Relaxed structures: Fr2Sb3

In Fr2Sb3, a fraction x of the Sb atoms was replaced by As. Every composition used one cell of 10 atoms with 6 of these sites, and the atoms and the lattice relaxed.

Fr2Sb3 (Fmmm), relaxed in HSE06 (VASP):
{"group": "Fmmm", "cell": {"a": 10.476, "b": 11.531, "c": 17.387}, "sites": [["Fr", "8f", 0.25, 0.25, 0.25], ["Fr", "8h", 0, 0.2389, 0], ["Sb", "8i", 0, 0, 0.3405], ["Sb", "16n", 0.2283, 0, 0.4206]]}

Fr2Sb3 (Fmmm), relaxed in r2SCAN (VASP):
{"group": "Fmmm", "cell": {"a": 10.404, "b": 11.576, "c": 17.333}, "sites": [["Fr", "8f", 0.25, 0.25, 0.25], ["Fr", "8h", 0, 0.2395, 0], ["Sb", "8i", 0, 0, 0.3387], ["Sb", "16n", 0.2314, 0, 0.4197]]}

Fr2Sb2As (Fmmm), relaxed in PBEsol (VASP):
{"group": "Fmmm", "cell": {"a": 9.813, "b": 11.21, "c": 16.822}, "sites": [["As", "8i", 0, 0, 0.3411], ["Fr", "8f", 0.25, 0.25, 0.25], ["Fr", "8h", 0, 0.2429, 0], ["Sb", "16n", 0.2294, 0, 0.4173]]}

Fr2Sb2As (Fmmm), relaxed in r2SCAN (VASP):
{"group": "Fmmm", "cell": {"a": 10.094, "b": 11.383, "c": 17.14}, "sites": [["As", "8i", 0, 0, 0.3436], ["Fr", "8f", 0.25, 0.25, 0.25], ["Fr", "8h", 0, 0.2374, 0], ["Sb", "16n", 0.2229, 0, 0.4186]]}

Fr2SbAs2 (C2/m), relaxed in PBEsol (VASP):
{"group": "C2/m", "cell": {"a": 9.774, "b": 10.875, "c": 9.195, "beta": 118.2}, "sites": [["As", "4i", 0.157, 0.5, 0.3126], ["As", "4i", 0.2097, 0, 0.8493], ["Fr", "4g", 0, 0.235, 0], ["Fr", "4h", 0, 0.2302, 0.5], ["Sb", "4i", 0.1437, 0.5, 0.8311]]}

Fr2SbAs2 (C2/m), relaxed in r2SCAN (VASP):
{"group": "C2/m", "cell": {"a": 9.996, "b": 11.082, "c": 9.385, "beta": 118.62}, "sites": [["As", "4i", 0.1554, 0.5, 0.3077], ["As", "4i", 0.2148, 0, 0.8501], ["Fr", "4g", 0, 0.2311, 0], ["Fr", "4h", 0, 0.2308, 0.5], ["Sb", "4i", 0.14, 0.5, 0.8354]]}

Fr4SbAs5 (Cm), relaxed in PBEsol (VASP):
{"group": "Cm", "cell": {"a": 9.776, "b": 10.701, "c": 9.276, "beta": 120.05}, "sites": [["As", "2a", 0.1468, 0.5, 0.3045], ["As", "2a", 0.2148, 0, 0.8561], ["As", "2a", 0.2932, 0.5, 0.1594], ["As", "2a", 0.3381, 0, 0.6886], ["As", "2a", 0.3637, 0, 0.1538], ["Fr", "4b", 0.0046, 0.2315, 0.0057], ["Fr", "4b", 0.4952, 0.2589, 0.4946], ["Sb", "2a", 0.1438, 0.5, 0.8369]]}

Fr4SbAs5 (Cm), relaxed in r2SCAN (VASP):
{"group": "Cm", "cell": {"a": 9.966, "b": 10.893, "c": 9.403, "beta": 120.06}, "sites": [["As", "2a", 0.1445, 0.5, 0.2997], ["As", "2a", 0.2209, 0, 0.8589], ["As", "2a", 0.287, 0.5, 0.1566], ["As", "2a", 0.3397, 0, 0.6926], ["As", "2a", 0.3674, 0, 0.1518], ["Fr", "4b", 0.0052, 0.2271, 0.0063], ["Fr", "4b", 0.495, 0.26, 0.4948], ["Sb", "2a", 0.1401, 0.5, 0.8382]]}

Fr2As3 (Fmmm), relaxed in HSE06 (VASP):
{"group": "Fmmm", "cell": {"a": 9.974, "b": 10.692, "c": 16.07}, "sites": [["As", "8i", 0, 0, 0.3513], ["As", "16n", 0.2062, 0, 0.426], ["Fr", "8f", 0.25, 0.25, 0.25], ["Fr", "8h", 0, 0.2258, 0]]}

Fr2As3 (Fmmm), relaxed in r2SCAN (VASP):
{"group": "Fmmm", "cell": {"a": 9.946, "b": 10.691, "c": 15.961}, "sites": [["As", "8i", 0, 0, 0.3494], ["As", "16n", 0.2074, 0, 0.4252], ["Fr", "8f", 0.25, 0.25, 0.25], ["Fr", "8h", 0, 0.2227, 0]]}
